Relaxed surfaces of GeCdLi2 (Fm-3m)

Miller indices refer to the conventional cell with roughly a = 6.4 Å. A slab's termination, or an adsorbate's site, needn't be the most stable one. Unless it was free, the lattice is the bulk crystal's, which may come from another functional.

A (110) slab (7 Cd, 7 Ge and 14 Li atoms), relaxed in r2SCAN+D4:
28
Lattice="4.4931 0 0 0 6.3542 0 0 0 27.8593" pbc="T T F"
Li 2.247 1.485 6.771
Li 2.247 4.869 6.771
Ge 0 0 7.26
Cd 0 3.177 7.378
Cd 2.247 0 9.095
Ge 2.247 3.177 9.209
Li 0 1.544 9.578
Li 0 4.811 9.578
Li 2.247 1.524 11.564
Li 2.247 4.83 11.564
Ge 0 0 11.747
Cd 0 3.177 11.806
Cd 2.247 0 13.93
Li 0 1.532 13.93
Ge 2.247 3.177 13.93
Li 0 4.822 13.93
Ge 0 0 16.112
Cd 0 3.177 16.053
Li 2.247 1.524 16.295
Li 2.247 4.83 16.295
Li 0 1.544 18.281
Li 0 4.811 18.281
Ge 2.247 3.177 18.65
Cd 2.247 0 18.764
Cd 0 3.177 20.482
Ge 0 0 20.6
Li 2.247 1.485 21.089
Li 2.247 4.869 21.089

A (111) slab (8 Cd, 8 Ge and 16 Li atoms), relaxed in r2SCAN+D4 with the first 14 atoms held:
32
Lattice="4.4931 0 0 0 7.7822 0 0 0 29.0544" pbc="T T F"
Li 0 0 11.776
Li 2.247 3.891 11.776
Ge 0 2.594 12.693
Ge 2.247 6.485 12.693
Li 2.247 1.297 13.61
Li 0 5.188 13.61
Cd 0 0 14.527
Cd 2.247 3.891 14.527
Li 0 2.594 15.444
Li 2.247 6.485 15.444
Ge 2.247 1.297 16.361
Ge 0 5.188 16.361
Li 0 0 17.279
Li 2.247 3.891 17.279
Cd 0 2.35 7.628
Li 2.247 0.61 7.744
Li 0 5.147 8.082
Ge 2.247 3.589 8.778
Ge 0 7.679 9.065
Li 2.247 6.252 9.701
Li 0 2.636 10.185
Cd 2.247 1.168 10.508
Cd 0 5.256 10.962
Cd 2.247 6.417 18.093
Cd 0 2.723 18.547
Li 2.247 1.255 18.869
Li 0 5.421 19.353
Ge 2.247 3.994 19.99
Ge 0 0.302 20.277
Li 2.247 6.526 20.973
Li 0 3.282 21.311
Cd 2.247 1.541 21.427

A (331) slab (14 Cd, 14 Ge and 28 Li atoms), relaxed in r2SCAN+D4 with the first 22 atoms held:
56
Lattice="8.9862 0 0 2.2465 9.7924 0 0 0 24.5842" pbc="T T F"
Li 2.247 8.762 10.47
Li 6.74 8.762 10.47
Ge 4.493 7.215 10.834
Ge 8.986 7.215 10.834
Li 2.247 5.669 11.199
Li 6.74 5.669 11.199
Cd 4.493 4.123 11.563
Cd 8.986 4.123 11.563
Li 2.247 2.577 11.928
Li 6.74 2.577 11.928
Ge 4.493 1.031 12.292
Ge 8.986 1.031 12.292
Li 4.493 9.277 12.657
Li 8.986 9.277 12.657
Cd 2.247 7.731 13.021
Cd 6.74 7.731 13.021
Li 4.493 6.185 13.385
Li 8.986 6.185 13.385
Ge 2.247 4.639 13.75
Ge 6.74 4.639 13.75
Li 4.493 3.092 14.114
Li 8.986 3.092 14.114
Li 2.014 1.471 7.394
Li 6.986 1.493 7.387
Cd 4.496 2.868 7.581
Li 8.913 8.344 7.93
Ge 4.484 0.094 8.011
Li 4.554 8.299 7.966
Ge 2.245 9.61 8.006
Cd 2.201 6.8 8.73
Cd 6.779 6.704 8.763
Li 8.984 4.943 8.853
Li 4.489 5.189 9.081
Ge 2.314 3.698 9.241
Ge 6.674 3.637 9.292
Li 8.998 2.128 9.597
Cd 2.203 0.423 9.97
Cd 6.776 0.455 9.955
Li 4.478 2 9.991
Li 0.015 0.061 14.593
Cd 2.29 1.638 14.615
Cd 6.703 1.606 14.629
Li 6.728 9.726 14.987
Ge 4.426 8.156 15.343
Ge 9.052 8.217 15.292
Li 2.251 6.665 15.503
Li 6.741 6.911 15.732
Cd 8.947 5.15 15.821
Cd 4.538 5.054 15.854
Ge 8.995 1.967 16.573
Ge 4.495 2.244 16.579
Li 2.186 3.556 16.618
Li 6.813 3.51 16.654
Cd 2.243 8.986 17.004
Li 2.479 0.591 17.19
Li 6.494 0.568 17.198

A (100) slab (10 Cd, 10 Ge and 20 Li atoms), relaxed in r2SCAN+D4:
40
Lattice="6.3542 0 0 0 6.3542 0 0 0 30.2654" pbc="T T F"
Li 1.589 1.589 7.439
Li 1.589 4.766 7.439
Cd 3.562 0 8.639
Cd 5.969 3.177 8.639
Ge 6.277 0 8.757
Ge 3.254 3.177 8.757
Li 1.589 1.589 10.231
Li 1.589 4.766 10.231
Li 4.766 1.589 10.534
Li 4.766 4.766 10.534
Cd 0.174 0 11.946
Cd 3.003 3.177 11.946
Ge 3.109 0 12.01
Ge 0.068 3.177 12.01
Li 4.766 1.589 13.447
Li 4.766 4.766 13.447
Li 1.589 1.589 13.663
Li 1.589 4.766 13.663
Cd 3.325 0 15.133
Ge 6.287 0 15.133
Ge 3.244 3.177 15.133
Cd 6.206 3.177 15.133
Li 1.589 1.589 16.602
Li 1.589 4.766 16.602
Li 4.766 1.589 16.818
Li 4.766 4.766 16.818
Cd 0.174 0 18.319
Ge 3.109 0 18.255
Ge 0.068 3.177 18.255
Cd 3.003 3.177 18.319
Li 4.766 1.589 19.731
Li 4.766 4.766 19.731
Li 1.589 1.589 20.034
Li 1.589 4.766 20.034
Ge 6.277 0 21.508
Ge 3.254 3.177 21.508
Cd 3.562 0 21.627
Cd 5.969 3.177 21.627
Li 1.589 1.589 22.827
Li 1.589 4.766 22.827
